Relaxed structures from a DFT study of an ordered monolayer of the amine C6H7N (R-NH2 → RNH2*, R = phenyl) on bare monoclinic HfO2(-111)

They can include metastable forms, forms that only their symmetry keeps from distorting, and reference structures, such as a clean host or a free molecule. Many lattices were held, and may come from another functional. Learned potentials proposed many of the starting structures, and made any amorphous part.

A slab (12 C, 14 H, 12 Hf, 2 N and 24 O atoms), relaxed in rev-vdW-DF2 with the first 12 atoms held:
64
Lattice="6.2653 3.6776 0 -5.6051 3.6776 0 0 0 36" pbc="T T F"
O -3.946 3.174 1
O 4.985 4.093 1.448
O -1.22 4.177 1.553
Hf -2.428 2.306 1.904
O 2.559 4.306 1.949
O 1.771 1.988 2.135
Hf 3.791 2.556 2.16
Hf 0.645 3.773 2.445
Hf -5.026 3.994 2.425
O 0.221 5.776 2.943
O -0.571 2.208 3.154
O -3.358 3.061 3.492
O 3.72 2.873 4.13
O 1.024 3.836 4.502
O 0.237 0.271 4.727
Hf -0.113 5.7 5.04
Hf -0.283 2.238 5.3
O -1.375 4.099 5.293
O -2.233 1.675 5.52
Hf -3.344 3.486 5.496
Hf 2.757 3.791 5.742
O 1.793 1.807 6.071
O 1.621 5.606 6.27
O 4.529 2.973 6.588
O -0.284 2.53 7.346
O -3.043 3.525 7.69
O 2.415 3.66 7.827
Hf 1.463 1.684 8.224
Hf 4.488 3.219 8.547
Hf 2.018 5.599 8.542
O 0.001 5.072 8.555
O -5.357 3.762 8.756
Hf -1.249 3.501 8.894
O -2.246 1.519 9.159
O -2.347 5.39 9.31
O 0.525 2.686 9.813
H 1.017 3.462 10.243
N 1.586 5.135 10.659
H 0.652 5.545 10.79
H -2.098 2.392 11.161
N -1.808 3.383 11.213
H -2.674 3.934 11.278
H 3.547 3.487 11.488
C 2.203 5.13 11.913
H 0.26 1.904 12.066
C 3.246 4.235 12.23
C -1.074 3.556 12.444
H 0.984 6.738 12.688
C -0.048 2.668 12.784
C 1.79 6.033 12.92
H -2.29 5.219 13.082
C -1.474 4.54 13.349
C 3.847 4.261 13.492
H 4.659 3.564 13.71
C 0.549 2.756 14.041
C 2.378 6.034 14.18
H 1.346 2.056 14.308
C 3.416 5.147 14.479
C -0.877 4.616 14.607
H -4.24 3.063 14.937
C 0.13 3.718 14.962
H -1.211 5.379 15.316
H 3.899 5.164 15.458
H 0.598 3.776 15.947

A slab (12 C, 14 H, 12 Hf, 2 N and 24 O atoms), relaxed in rev-vdW-DF2 with the first 12 atoms held:
64
Lattice="6.2653 3.6776 0 -5.6051 3.6776 0 0 0 36" pbc="T T F"
O -3.946 3.174 1
O 4.985 4.093 1.448
O -1.22 4.177 1.553
Hf -2.428 2.306 1.904
O 2.559 4.306 1.949
O 1.771 1.988 2.135
Hf 3.791 2.556 2.16
Hf 0.645 3.773 2.445
Hf -5.026 3.994 2.425
O 0.221 5.776 2.943
O -0.571 2.208 3.154
O -3.358 3.061 3.492
O 3.723 2.88 4.136
O 1.027 3.843 4.499
O 0.234 0.262 4.73
Hf -0.12 5.698 5.043
Hf -0.282 2.23 5.27
O -1.382 4.102 5.267
O -2.235 1.674 5.541
Hf -3.343 3.507 5.507
Hf 2.758 3.769 5.76
O 1.777 1.823 6.075
O 1.616 5.59 6.285
O 4.524 2.955 6.618
O -0.272 2.58 7.299
O -3.072 3.54 7.659
O 2.422 3.657 7.873
Hf 1.422 1.734 8.336
Hf 2 5.651 8.457
Hf 4.478 3.192 8.595
O 0.008 5.091 8.572
Hf -1.208 3.435 8.825
O -5.37 3.753 8.764
O -2.278 1.56 9.179
O -2.35 5.335 9.373
O 0.368 2.668 9.809
H 1.163 4.155 10.555
N 1.746 5.012 10.727
H 2.676 4.67 10.994
H -0.803 5.898 11.047
H 1.294 2.111 11.543
C 1.226 5.798 11.812
C -0.106 6.225 11.828
N 1.853 2.301 12.381
H -0.663 3.117 12.398
H 2.592 1.621 12.542
C 5.012 3.282 12.912
H 3.964 3.589 12.915
H 3.091 5.746 12.904
C 2.055 6.103 12.897
C -0.181 3.168 13.38
C 1.148 2.721 13.502
C -4.714 3.127 13.992
C 5.834 3.57 14.001
H -1.907 3.979 14.371
C -0.875 3.638 14.49
C 1.753 2.761 14.774
H 2.789 2.427 14.888
H -4.069 3.324 14.851
H 5.448 4.135 14.853
C -0.276 3.668 15.753
C 1.043 3.223 15.881
H -0.827 4.035 16.621
H 1.532 3.24 16.859

A slab (12 C, 14 H, 12 Hf, 2 N and 24 O atoms), relaxed in rev-vdW-DF2 with the first 12 atoms held:
64
Lattice="6.2653 3.6776 0 -5.6051 3.6776 0 0 0 36" pbc="T T F"
O -3.946 3.174 1
O 4.985 4.093 1.448
O -1.22 4.177 1.553
Hf -2.428 2.306 1.904
O 2.559 4.306 1.949
O 1.771 1.988 2.135
Hf 3.791 2.556 2.16
Hf 0.645 3.773 2.445
Hf -5.026 3.994 2.425
O 0.221 5.776 2.943
O -0.571 2.208 3.154
O -3.358 3.061 3.492
O 3.737 2.898 4.134
O 1.037 3.86 4.503
O 0.225 0.264 4.741
Hf -0.127 5.708 5.045
O -1.396 4.107 5.185
Hf -0.286 2.252 5.283
Hf -3.33 3.53 5.497
O -2.229 1.672 5.578
Hf 2.787 3.747 5.758
O 1.761 1.838 6.038
O 1.611 5.59 6.283
O 4.516 2.866 6.673
O -0.271 2.738 7.294
O -3.044 3.568 7.617
O 2.421 3.684 7.851
Hf 1.406 1.769 8.28
Hf 1.981 5.687 8.315
O -5.398 3.788 8.613
Hf 4.442 3.256 8.707
Hf -1.2 3.505 8.927
O 0.102 5.151 8.961
O -2.424 1.618 9.223
O -2.375 5.344 9.291
O 0.378 2.556 9.779
H 2.038 3.709 10.811
H -2.163 2.382 11.1
H -1.195 5.791 11.108
N 4.652 3.114 11.164
H -4.045 4.397 11.28
N -1.643 3.231 11.385
H 0.027 6.866 11.459
H -0.683 2.928 11.591
C 2.461 4.057 11.76
C 3.784 3.767 12.114
C -3.571 4.439 12.266
H 0.607 4.936 12.387
C -2.288 3.913 12.456
C 1.639 4.721 12.671
H 0.393 1.82 13.157
C 1.386 1.399 13.322
C 4.247 4.103 13.39
H 5.265 3.829 13.682
C -1.66 4.068 13.7
H -0.659 3.656 13.856
C 2.105 5.084 13.937
C 3.413 4.764 14.296
C 1.998 1.532 14.569
H 1.453 5.615 14.636
C -2.315 4.713 14.748
H 3.793 5.026 15.286
H 1.485 2.048 15.384
H -1.811 4.823 15.712

A slab (6 C, 7 H, 12 Hf, 1 N and 24 O atoms), relaxed in rev-vdW-DF2 with the first 12 atoms held:
50
Lattice="6.2653 3.6776 0 -5.6051 3.6776 0 0 0 36" pbc="T T F"
O -3.946 3.174 1
O 4.985 4.093 1.448
O -1.22 4.177 1.553
Hf -2.428 2.306 1.904
O 2.559 4.306 1.949
O 1.771 1.988 2.135
Hf 3.791 2.556 2.16
Hf 0.645 3.773 2.445
Hf -5.026 3.994 2.425
O 0.221 5.776 2.943
O -0.571 2.208 3.154
O -3.358 3.061 3.492
O 3.738 2.911 4.134
O 1.038 3.86 4.501
O 0.226 0.265 4.741
Hf -0.127 5.707 5.047
O -1.4 4.108 5.167
Hf -0.283 2.252 5.27
Hf -3.333 3.539 5.497
O -2.219 1.679 5.607
Hf 2.786 3.749 5.763
O 1.753 1.846 6.05
O 1.622 5.59 6.281
O 4.49 2.845 6.664
O -0.233 2.801 7.274
O -3.034 3.611 7.615
O 2.425 3.686 7.877
Hf 1.405 1.792 8.314
Hf 1.975 5.71 8.323
O 0.189 0.137 8.463
Hf 4.441 3.24 8.702
Hf -1.214 3.498 8.851
O 0.088 5.158 8.892
O -2.431 1.673 9.209
O -2.377 5.348 9.382
O 0.248 2.506 9.806
H -0.692 0.999 10.731
N 5.145 3.752 10.947
H -4.115 4.174 11.293
H 4.267 3.896 11.458
C 0.444 6.566 11.629
C -4.46 3.216 11.696
H -1.073 5.105 12.096
C -0.012 5.36 12.179
C -3.568 2.341 12.326
H -2.51 2.611 12.391
C 0.885 4.494 12.795
C 2.244 4.82 12.877
H 0.525 3.549 13.209
H 2.936 4.147 13.391

A slab (6 C, 7 H, 12 Hf, 1 N and 24 O atoms), relaxed in rev-vdW-DF2 with the first 12 atoms held:
50
Lattice="6.2653 3.6776 0 -5.6051 3.6776 0 0 0 36" pbc="T T F"
O -3.946 3.174 1
O 4.985 4.093 1.448
O -1.22 4.177 1.553
Hf -2.428 2.306 1.904
O 2.559 4.306 1.949
O 1.771 1.988 2.135
Hf 3.791 2.556 2.16
Hf 0.645 3.773 2.445
Hf -5.026 3.994 2.425
O 0.221 5.776 2.943
O -0.571 2.208 3.154
O -3.358 3.061 3.492
O 3.73 2.913 4.134
O 1.035 3.84 4.498
O 0.234 0.275 4.733
Hf -0.121 5.702 5.052
O -1.392 4.102 5.216
Hf -0.276 2.251 5.266
Hf -3.349 3.492 5.487
O -2.208 1.678 5.577
Hf 2.767 3.795 5.771
O 1.79 1.823 6.067
O 1.625 5.599 6.263
O 4.487 2.888 6.637
O -0.193 2.745 7.284
O -3.019 3.565 7.63
O 2.439 3.692 7.899
Hf 1.507 1.723 8.206
O 0.21 0.159 8.455
Hf 4.496 3.24 8.622
Hf 2.016 5.691 8.55
O 0.066 5.106 8.724
Hf -1.241 3.493 8.779
O -2.189 1.592 9.115
O -2.35 5.319 9.327
O 0.396 2.621 9.842
H 0.34 2.06 10.647
N 2.055 6.174 10.66
H -0.569 5.748 10.882
H -3.269 2.517 11.062
C -0.23 6.673 11.353
C 1.17 6.918 11.411
H 3.39 3.567 11.968
C 4.458 3.796 12.042
C 0.931 0.632 12.246
H -3.603 4.523 12.329
C -1.372 1.193 12.819
C 0.007 1.421 12.933
H -2.085 1.82 13.359
H 0.372 2.242 13.557

A slab (6 C, 7 H, 12 Hf, 1 N and 24 O atoms), relaxed in rev-vdW-DF2 with the first 12 atoms held:
50
Lattice="6.2653 3.6776 0 -5.6051 3.6776 0 0 0 36" pbc="T T F"
O -3.946 3.174 1
O 4.985 4.093 1.448
O -1.22 4.177 1.553
Hf -2.428 2.306 1.904
O 2.559 4.306 1.949
O 1.771 1.988 2.135
Hf 3.791 2.556 2.16
Hf 0.645 3.773 2.445
Hf -5.026 3.994 2.425
O 0.221 5.776 2.943
O -0.571 2.208 3.154
O -3.358 3.061 3.492
O 3.725 2.881 4.136
O 1.027 3.845 4.499
O 0.232 0.26 4.732
Hf -0.121 5.698 5.043
Hf -0.282 2.23 5.27
O -1.383 4.103 5.262
O -2.236 1.673 5.544
Hf -3.342 3.512 5.508
Hf 2.76 3.764 5.759
O 1.774 1.826 6.073
O 1.614 5.588 6.286
O 4.522 2.947 6.626
O -0.276 2.586 7.299
O -3.074 3.539 7.651
O 2.425 3.659 7.872
Hf 1.409 1.744 8.355
Hf 2 5.653 8.427
Hf 4.469 3.187 8.609
O 0.01 5.101 8.583
Hf -1.206 3.442 8.824
O -5.377 3.759 8.758
O -2.296 1.569 9.2
O -2.358 5.328 9.369
O 0.374 2.697 9.81
H 1.253 4.175 10.66
N 1.713 5.11 10.764
H 2.679 5.006 11.091
H -0.853 4.865 11.507
C 0.955 6.045 11.528
H -3.675 3.777 11.705
C -0.402 5.819 11.784
C -4.728 3.577 11.933
C 4.433 3.123 12.416
C 0.107 0.87 12.566
H 3.374 2.925 12.609
H 0.568 1.819 12.85
C 5.012 4.33 12.808
H -1.853 1.419 13.306
